Relaxed structures from a DFT study of Pb on Si's site at the Frank partial of interstitial type in Si (Fd-3m)

They can include metastable forms and reference structures, such as a clean host or a free molecule. Learned potentials proposed many of the starting structures, and made any amorphous part.

The defect in the dipole's cell (PbSi623, charge +2), relaxed in r2SCAN:
624
Lattice="20.0514 -20.3168 -0.0005 20.2121 20.3168 -0.0013 0 0 15.3992" pbc="T T T"
Si 25.36 -12.387 0.024
Si 18.645 -9.758 0.019
Si 14.126 -9.151 0.002
Si 20.892 -9.012 0.04
Si 14.137 -6.763 0.042
Si 25.555 6.786 0.039
Si 18.796 9.019 0.038
Si 25.577 9.18 0.001
Si 21.045 9.769 0.016
Si 14.334 12.398 0.021
Si 25.371 -10.043 0.061
Si 27.659 -9.518 0.104
Si 27.652 -7.134 0.119
Si 20.911 -6.664 0.08
Si 29.923 -6.563 0.132
Si 23.188 -5.985 0.101
Si 16.369 -5.893 0.067
Si 23.221 -3.616 0.14
Si 16.38 -3.515 0.118
Si 11.798 -2.815 0.12
Si 18.657 -2.736 0.129
Pb 27.949 2.748 0.105
Si 21.031 2.751 0.127
Si 23.308 3.534 0.115
Si 16.447 3.604 0.14
Si 23.321 5.914 0.064
Si 16.492 5.979 0.1
Si 9.773 6.561 0.133
Si 18.771 6.668 0.078
Si 12.042 7.139 0.12
Si 12.035 9.523 0.103
Si 14.322 10.053 0.06
Si 29.939 -4.167 0.179
Si 25.502 -2.925 0.168
Si 18.706 -0.364 0.192
Si 20.981 0.379 0.192
Si 14.162 2.894 0.168
Si 9.759 4.162 0.179
Si 25.473 -0.519 0.285
Si 14.174 0.474 0.279
Si 11.914 -0.296 0.424
Si 27.763 0.042 0.457
Si 8.301 -1.343 1.47
Si 31.376 1.364 1.465
Si 6.014 -1.135 1.595
Si 33.735 -1.111 1.646
Si 33.665 1.155 1.599
Si 35.844 -1.947 1.733
Si 5.96 1.129 1.663
Si 3.851 1.963 1.738
Si 37.816 1.983 1.728
Si 22.088 18.35 1.729
Si 19.94 19.161 1.745
Si 19.751 -19.143 1.75
Si 17.569 -15.992 1.833
Si 6.382 -4.769 1.838
Si 8.501 -3.64 1.838
Si 31.24 3.668 1.847
Si 33.347 4.792 1.85
Si 22.13 16.009 1.832
Si 24.12 -16.052 1.872
Si 19.763 -15.199 1.854
Si 13.091 -13.198 1.868
Si 26.441 -13.245 1.949
Si 19.754 -12.868 1.898
Si 15.271 -12.225 1.888
Si 21.989 -12.14 1.922
Si 15.275 -9.868 1.926
Si 10.807 -9.572 1.889
Si 17.502 -9.014 1.947
Si 10.855 -7.193 1.888
Si 33.329 -4.732 1.897
Si 35.627 -4.249 1.867
Si 6.366 4.744 1.903
Si 28.838 7.216 1.885
Si 22.191 9.031 1.945
Si 28.882 9.596 1.891
Si 24.418 9.89 1.922
Si 17.704 12.152 1.918
Si 24.427 12.247 1.884
Si 19.939 12.882 1.895
Si 26.61 13.222 1.863
Si 13.254 13.257 1.946
Si 19.935 15.213 1.851
Si 28.738 -10.436 2.032
Si 22.006 -9.806 1.963
Si 24.282 -9.183 1.989
Si 31 -7.496 2.043
Si 24.299 -6.822 2.024
Si 17.516 -6.653 1.989
Si 26.581 -6.21 2.05
Si 12.976 -6.031 1.97
Si 19.777 -5.88 2.009
Si 12.966 -3.595 2.035
Si 19.875 3.529 2.049
Si 19.91 5.892 2.007
Si 26.7 6.073 1.987
Si 13.106 6.207 2.048
Si 22.172 6.669 1.987
Si 15.387 6.826 2.022
Si 8.697 7.498 2.043
Si 15.408 9.189 1.987
Si 17.684 9.816 1.96
Si 10.958 10.441 2.032
Si 26.612 -3.807 2.088
Si 19.806 -3.517 2.051
Si 22.093 -2.789 2.07
Si 15.225 -2.736 2.05
Si 22.115 -0.411 2.127
Si 17.566 0.422 2.124
Si 17.589 2.798 2.067
Si 24.422 2.752 2.075
Si 10.791 3.155 2.138
Si 13.07 3.8 2.084
Si 28.902 -3.201 2.158
Si 15.301 -0.341 2.176
Si 24.381 0.349 2.184
Si 26.632 3.662 2.179
Si 10.879 0.718 2.422
Si 28.823 -0.792 2.472
Si 8.829 -0.074 3.333
Si 30.866 0.08 3.326
Si 5.037 -1.925 3.542
Si 34.655 1.943 3.542
Si 32.539 -1.584 3.568
Si 2.881 -1.155 3.644
Si 36.808 1.173 3.644
Si 7.161 1.596 3.581
Si 20.764 -18.337 3.678
Si 36.843 -1.142 3.656
Si 2.85 1.16 3.664
Si 18.93 18.352 3.675
Si 20.835 -15.995 3.775
Si 23.053 -15.256 3.8
Si 16.489 -15.224 3.77
Si 16.436 -12.902 3.809
Si 23.078 -12.941 3.844
Si 18.647 -12.094 3.827
Si 11.955 -10.228 3.816
Si 9.706 -6.54 3.802
Si 5.18 -4.216 3.753
Si 9.728 -4.149 3.787
Si 32.251 -3.873 3.819
Si 7.444 3.885 3.823
Si 29.965 4.175 3.773
Si 34.538 4.235 3.763
Si 29.99 6.565 3.8
Si 32.125 7.723 3.793
Si 27.736 10.255 3.816
Si 21.049 12.111 3.824
Si 27.783 12.619 3.794
Si 23.261 12.921 3.805
Si 16.616 12.955 3.84
Si 23.223 15.243 3.763
Si 16.642 15.269 3.795
Si 18.861 16.01 3.771
Si 25.36 -12.388 3.875
Si 25.371 -10.044 3.912
Si 18.649 -9.754 3.869
Si 14.116 -9.163 3.853
Si 20.896 -9.006 3.891
Si 14.133 -6.771 3.892
Si 20.918 -6.655 3.93
Si 16.366 -5.898 3.918
Si 23.319 5.914 3.917
Si 18.77 6.668 3.928
Si 25.548 6.813 3.901
Si 18.796 9.019 3.888
Si 25.57 9.199 3.859
Si 21.044 9.77 3.866
Si 14.322 10.053 3.909
Si 14.334 12.398 3.872
Si 27.659 -9.519 3.955
Si 27.652 -7.136 3.972
Si 29.925 -6.572 3.989
Si 23.197 -5.97 3.952
Si 29.94 -4.181 4.044
Si 23.237 -3.594 3.992
Si 16.377 -3.519 3.969
Si 25.524 -2.889 4.019
Si 11.798 -2.814 3.97
Si 18.654 -2.738 3.98
Si 18.702 -0.367 4.043
Si 20.975 0.377 4.044
Si 21.009 2.75 3.988
Si 27.888 2.834 4.003
Si 14.162 2.894 4.017
Si 23.276 3.531 3.983
Si 16.447 3.604 3.99
Si 9.759 4.162 4.029
Si 16.491 5.979 3.95
Si 9.773 6.561 3.983
Si 12.041 7.139 3.97
Si 12.035 9.523 3.954
Si 25.512 -0.468 4.132
Si 14.173 0.474 4.128
Si 11.913 -0.296 4.274
Si 27.772 0.299 4.278
Si 8.301 -1.342 5.32
Si 31.385 1.354 5.316
Si 6.014 -1.135 5.444
Si 33.673 1.152 5.445
Si 33.737 -1.113 5.497
Si 5.96 1.129 5.513
Si 19.751 -19.143 5.6
Si 35.846 -1.947 5.584
Si 3.851 1.963 5.588
Si 37.816 1.983 5.578
Si 22.087 18.352 5.579
Si 19.939 19.162 5.595
Si 24.122 -16.053 5.721
Si 17.575 -15.992 5.688
Si 19.768 -15.198 5.707
Si 13.084 -13.204 5.715
Si 19.757 -12.866 5.748
Si 15.266 -12.229 5.736
Si 10.806 -9.574 5.738
Si 10.855 -7.194 5.737
Si 6.382 -4.767 5.688
Si 33.33 -4.731 5.747
Si 35.628 -4.25 5.717
Si 8.501 -3.639 5.688
Si 31.189 3.655 5.675
Si 33.311 4.786 5.681
Si 28.835 7.215 5.732
Si 28.884 9.595 5.738
Si 24.424 12.255 5.737
Si 19.939 12.883 5.744
Si 26.609 13.224 5.714
Si 19.934 15.214 5.701
Si 22.129 16.011 5.681
Si 26.442 -13.245 5.799
Si 21.991 -12.138 5.771
Si 15.273 -9.871 5.775
Si 22.009 -9.803 5.813
Si 24.285 -9.178 5.838
Si 17.5 -9.015 5.797
Si 17.516 -6.654 5.839
Si 12.976 -6.032 5.82
Si 6.368 4.744 5.752
Si 26.713 6.053 5.817
Si 22.17 6.67 5.837
Si 22.189 9.032 5.796
Si 15.408 9.189 5.836
Si 17.683 9.817 5.81
Si 24.412 9.9 5.777
Si 17.704 12.152 5.768
Si 13.254 13.257 5.797
Si 28.739 -10.437 5.883
Si 31.001 -7.498 5.897
Si 24.304 -6.815 5.873
Si 26.586 -6.199 5.898
Si 19.778 -5.879 5.858
Si 26.62 -3.792 5.935
Si 12.965 -3.596 5.885
Si 19.808 -3.516 5.9
Si 22.096 -2.786 5.919
Si 15.224 -2.737 5.9
Si 24.461 2.75 5.899
Si 17.581 2.798 5.921
Si 19.864 3.53 5.905
Si 26.724 3.611 5.901
Si 13.068 3.799 5.933
Si 19.908 5.893 5.858
Si 13.106 6.206 5.898
Si 15.386 6.826 5.872
Si 8.697 7.498 5.894
Si 10.959 10.439 5.885
Si 28.9 -3.149 5.989
Si 22.118 -0.409 5.975
Si 15.299 -0.342 6.027
Si 17.564 0.421 5.975
Si 24.385 0.353 6.028
Si 10.789 3.155 5.987
Si 28.81 -0.708 6.278
Si 10.879 0.718 6.272
Si 8.828 -0.073 7.183
Si 30.862 0.087 7.182
Si 5.037 -1.923 7.391
Si 32.535 -1.58 7.417
Si 7.16 1.595 7.431
Si 34.653 1.941 7.392
Si 20.765 -18.337 7.528
Si 2.881 -1.155 7.494
Si 36.842 -1.141 7.507
Si 2.85 1.159 7.514
Si 36.808 1.174 7.493
Si 18.929 18.352 7.525
Si 20.844 -15.995 7.623
Si 23.059 -15.255 7.649
Si 16.471 -15.226 7.612
Si 5.179 -4.214 7.603
Si 9.727 -4.15 7.636
Si 29.966 4.169 7.625
Si 34.513 4.233 7.597
Si 29.986 6.562 7.646
Si 32.122 7.721 7.641
Si 27.783 12.618 7.642
Si 23.221 15.249 7.613
Si 16.643 15.269 7.645
Si 18.862 16.01 7.621
Si 16.433 -12.903 7.656
Si 23.081 -12.94 7.693
Si 25.362 -12.386 7.724
Si 18.645 -12.095 7.675
Si 11.955 -10.23 7.665
Si 18.648 -9.754 7.718
Si 14.115 -9.164 7.702
Si 20.896 -9.005 7.74
Si 14.133 -6.772 7.742
Si 9.706 -6.541 7.651
Si 32.251 -3.869 7.668
Si 7.443 3.884 7.674
Si 25.556 6.793 7.737
Si 18.793 9.02 7.738
Si 25.574 9.187 7.699
Si 21.041 9.772 7.715
Si 27.736 10.252 7.662
Si 21.047 12.112 7.673
Si 14.335 12.398 7.722
Si 23.257 12.93 7.654
Si 16.617 12.954 7.69
Si 25.373 -10.041 7.761
Si 27.66 -9.515 7.803
Si 27.653 -7.131 7.82
Si 20.92 -6.654 7.78
Si 29.921 -6.553 7.832
Si 23.199 -5.967 7.801
Si 16.366 -5.898 7.767
Si 23.24 -3.591 7.841
Si 16.378 -3.518 7.818
Si 11.797 -2.815 7.819
Si 18.656 -2.737 7.829
Si 21.026 2.75 7.827
Si 27.894 2.831 7.814
Si 23.305 3.531 7.815
Si 16.438 3.604 7.84
Si 23.323 5.913 7.764
Si 16.489 5.98 7.8
Si 9.774 6.561 7.833
Si 18.767 6.67 7.778
Si 12.042 7.137 7.82
Si 12.037 9.519 7.804
Si 14.323 10.053 7.76
Si 29.935 -4.151 7.879
Si 25.527 -2.883 7.868
Si 18.704 -0.366 7.892
Si 20.979 0.378 7.892
Si 14.156 2.894 7.868
Si 9.759 4.161 7.879
Si 25.514 -0.46 7.979
Si 14.172 0.473 7.978
Si 11.912 -0.297 8.124
Si 27.774 0.31 8.127
Si 8.301 -1.342 9.169
Si 31.388 1.36 9.169
Si 6.014 -1.135 9.295
Si 33.733 -1.112 9.348
Si 33.675 1.153 9.297
Si 19.75 -19.143 9.45
Si 35.842 -1.947 9.433
Si 5.96 1.129 9.363
Si 3.851 1.963 9.438
Si 37.816 1.983 9.428
Si 22.088 18.352 9.43
Si 19.939 19.162 9.445
Si 17.577 -15.991 9.524
Si 19.769 -15.197 9.549
Si 6.381 -4.766 9.537
Si 8.501 -3.638 9.537
Si 31.191 3.66 9.529
Si 33.313 4.788 9.53
Si 22.129 16.011 9.534
Si 24.122 -16.053 9.573
Si 13.085 -13.202 9.563
Si 26.442 -13.245 9.649
Si 19.757 -12.866 9.596
Si 15.267 -12.227 9.584
Si 21.991 -12.137 9.62
Si 15.274 -9.87 9.624
Si 10.806 -9.573 9.587
Si 17.501 -9.014 9.646
Si 10.855 -7.193 9.586
Si 33.33 -4.731 9.596
Si 35.628 -4.249 9.566
Si 6.367 4.744 9.603
Si 28.835 7.217 9.579
Si 22.188 9.032 9.642
Si 28.884 9.597 9.586
Si 24.412 9.901 9.614
Si 17.704 12.152 9.619
Si 24.424 12.255 9.58
Si 19.939 12.883 9.595
Si 26.609 13.225 9.561
Si 13.254 13.258 9.645
Si 19.935 15.214 9.551
Si 28.738 -10.436 9.731
Si 22.01 -9.802 9.662
Si 24.286 -9.177 9.687
Si 31 -7.495 9.738
Si 24.305 -6.814 9.722
Si 17.517 -6.653 9.688
Si 26.587 -6.197 9.747
Si 12.976 -6.032 9.669
Si 19.778 -5.879 9.708
Si 12.965 -3.596 9.734
Si 19.809 -3.516 9.749
Si 15.224 -2.737 9.749
Si 24.461 2.751 9.745
Si 19.864 3.529 9.741
Si 26.724 3.613 9.707
Si 19.908 5.893 9.704
Si 26.714 6.054 9.664
Si 13.106 6.206 9.749
Si 22.169 6.67 9.683
Si 15.386 6.826 9.722
Si 8.697 7.498 9.743
Si 15.408 9.189 9.687
Si 17.684 9.817 9.661
Si 10.958 10.441 9.73
Si 26.621 -3.79 9.783
Si 28.901 -3.145 9.838
Si 22.097 -2.786 9.768
Si 22.119 -0.409 9.824
Si 17.565 0.421 9.823
Si 17.581 2.798 9.764
Si 10.789 3.155 9.838
Si 13.068 3.799 9.785
Si 15.3 -0.341 9.876
Si 24.384 0.354 9.875
Si 28.809 -0.703 10.129
Si 10.878 0.718 10.122
Si 8.829 -0.074 11.033
Si 30.861 0.094 11.034
Si 5.037 -1.925 11.242
Si 34.655 1.943 11.243
Si 32.53 -1.579 11.269
Si 2.881 -1.155 11.345
Si 36.808 1.173 11.344
Si 7.161 1.596 11.281
Si 20.764 -18.337 11.378
Si 36.842 -1.143 11.356
Si 2.85 1.16 11.364
Si 34.543 4.238 11.43
Si 18.929 18.352 11.375
Si 20.836 -15.995 11.473
Si 23.053 -15.256 11.499
Si 16.493 -15.222 11.453
Si 16.438 -12.9 11.503
Si 23.078 -12.941 11.543
Si 18.649 -12.093 11.524
Si 11.956 -10.226 11.514
Si 9.706 -6.539 11.499
Si 5.18 -4.216 11.453
Si 9.728 -4.148 11.486
Si 32.253 -3.87 11.517
Si 7.443 3.884 11.524
Si 29.967 4.178 11.476
Si 29.99 6.569 11.493
Si 32.126 7.726 11.489
Si 25.569 9.202 11.539
Si 27.735 10.257 11.508
Si 21.049 12.11 11.523
Si 27.783 12.621 11.49
Si 23.261 12.921 11.505
Si 16.616 12.955 11.54
Si 23.223 15.243 11.464
Si 16.642 15.269 11.495
Si 18.861 16.009 11.471
Si 25.36 -12.387 11.574
Si 25.371 -10.043 11.61
Si 18.65 -9.752 11.567
Si 14.116 -9.162 11.551
Si 20.897 -9.005 11.589
Si 14.133 -6.771 11.591
Si 20.92 -6.654 11.629
Si 16.366 -5.897 11.616
Si 27.887 2.837 11.624
Si 23.277 3.531 11.648
Si 23.318 5.915 11.61
Si 16.491 5.979 11.65
Si 18.77 6.668 11.628
Si 25.545 6.817 11.571
Si 18.796 9.019 11.588
Si 21.044 9.77 11.565
Si 14.322 10.053 11.61
Si 14.334 12.399 11.571
Si 27.659 -9.518 11.652
Si 27.652 -7.135 11.668
Si 29.923 -6.566 11.675
Si 23.198 -5.968 11.65
Si 29.94 -4.172 11.716
Si 23.24 -3.593 11.69
Si 16.378 -3.518 11.667
Si 25.527 -2.887 11.717
Si 11.798 -2.814 11.669
Si 18.655 -2.738 11.678
Si 18.704 -0.366 11.741
Si 20.978 0.377 11.74
Si 21.009 2.75 11.666
Si 14.162 2.894 11.718
Si 16.447 3.604 11.69
Si 9.759 4.162 11.729
Si 9.774 6.562 11.683
Si 12.041 7.14 11.67
Si 12.035 9.523 11.653
Si 25.511 -0.465 11.825
Si 14.174 0.474 11.828
Si 11.914 -0.296 11.974
Si 27.767 0.305 11.979
Si 8.302 -1.343 13.02
Si 31.386 1.367 13.023
Si 6.015 -1.135 13.144
Si 33.673 1.153 13.148
Si 33.733 -1.112 13.197
Si 5.96 1.129 13.212
Si 19.75 -19.143 13.3
Si 35.842 -1.947 13.283
Si 3.851 1.963 13.287
Si 37.815 1.983 13.278
Si 31.256 3.679 13.342
Si 22.088 18.35 13.279
Si 19.939 19.161 13.295
Si 24.12 -16.052 13.422
Si 17.569 -15.992 13.381
Si 19.763 -15.199 13.403
Si 13.094 -13.191 13.408
Si 19.755 -12.867 13.446
Si 15.274 -12.222 13.432
Si 10.807 -9.571 13.436
Si 10.855 -7.191 13.435
Si 6.382 -4.769 13.388
Si 33.329 -4.731 13.447
Si 35.627 -4.249 13.416
Si 8.501 -3.64 13.388
Si 26.631 3.676 13.423
Si 33.358 4.801 13.358
Si 28.838 7.223 13.424
Si 28.881 9.601 13.433
Si 24.427 12.247 13.435
Si 19.94 12.882 13.444
Si 26.61 13.221 13.413
Si 19.935 15.213 13.401
Si 22.13 16.009 13.382
Si 26.441 -13.245 13.498
Si 21.989 -12.14 13.47
Si 15.277 -9.866 13.472
Si 22.007 -9.805 13.512
Si 24.283 -9.181 13.537
Si 17.503 -9.013 13.495
Si 17.517 -6.652 13.537
Si 12.976 -6.03 13.519
Si 6.366 4.744 13.452
Si 26.698 6.085 13.492
Si 22.171 6.669 13.534
Si 22.191 9.031 13.494
Si 15.408 9.189 13.536
Si 17.684 9.816 13.51
Si 24.418 9.89 13.471
Si 17.704 12.152 13.468
Si 13.253 13.258 13.495
Si 28.738 -10.436 13.581
Si 30.999 -7.494 13.59
Si 24.302 -6.819 13.572
Si 26.584 -6.204 13.596
Si 19.778 -5.879 13.557
Si 26.621 -3.799 13.63
Si 12.966 -3.595 13.584
Si 19.807 -3.516 13.598
Si 22.094 -2.788 13.617
Si 15.225 -2.736 13.599
Si 17.589 2.798 13.618
Si 24.425 2.753 13.571
Si 19.875 3.529 13.598
Si 13.07 3.8 13.633
Si 19.91 5.892 13.556
Si 13.106 6.207 13.598
Si 15.387 6.826 13.572
Si 8.697 7.498 13.593
Si 10.958 10.442 13.581
Si 28.914 -3.184 13.671
Si 22.119 -0.41 13.674
Si 15.301 -0.341 13.726
Si 24.387 0.349 13.723
Si 17.567 0.422 13.674
Si 10.791 3.155 13.688
Si 28.825 -0.767 13.954
Si 10.879 0.718 13.972
Si 8.829 -0.074 14.883
Si 30.851 0.089 14.88
Si 5.037 -1.925 15.091
Si 32.529 -1.577 15.118
Si 7.161 1.595 15.13
Si 34.651 1.941 15.095
Si 20.764 -18.337 15.227
Si 2.881 -1.156 15.194
Si 36.842 -1.142 15.206
Si 2.85 1.16 15.214
Si 36.806 1.174 15.194
Si 18.929 18.352 15.224
Si 20.836 -15.995 15.323
Si 23.053 -15.255 15.349
Si 16.476 -15.226 15.312
Si 5.18 -4.216 15.303
Si 9.728 -4.15 15.336
Si 34.521 4.235 15.297
Si 30.16 4.29 15.308
Si 30.023 6.634 15.343
Si 32.151 7.759 15.34
Si 27.784 12.615 15.343
Si 23.223 15.243 15.313
Si 16.642 15.269 15.344
Si 18.861 16.009 15.321
Si 16.432 -12.904 15.356
Si 23.078 -12.941 15.393
Si 18.644 -12.097 15.375
Si 11.968 -10.205 15.364
Si 9.707 -6.542 15.351
Si 32.252 -3.869 15.368
Si 7.443 3.884 15.373
Si 27.737 10.249 15.363
Si 21.049 12.11 15.373
Si 23.261 12.922 15.354
Si 16.616 12.954 15.39
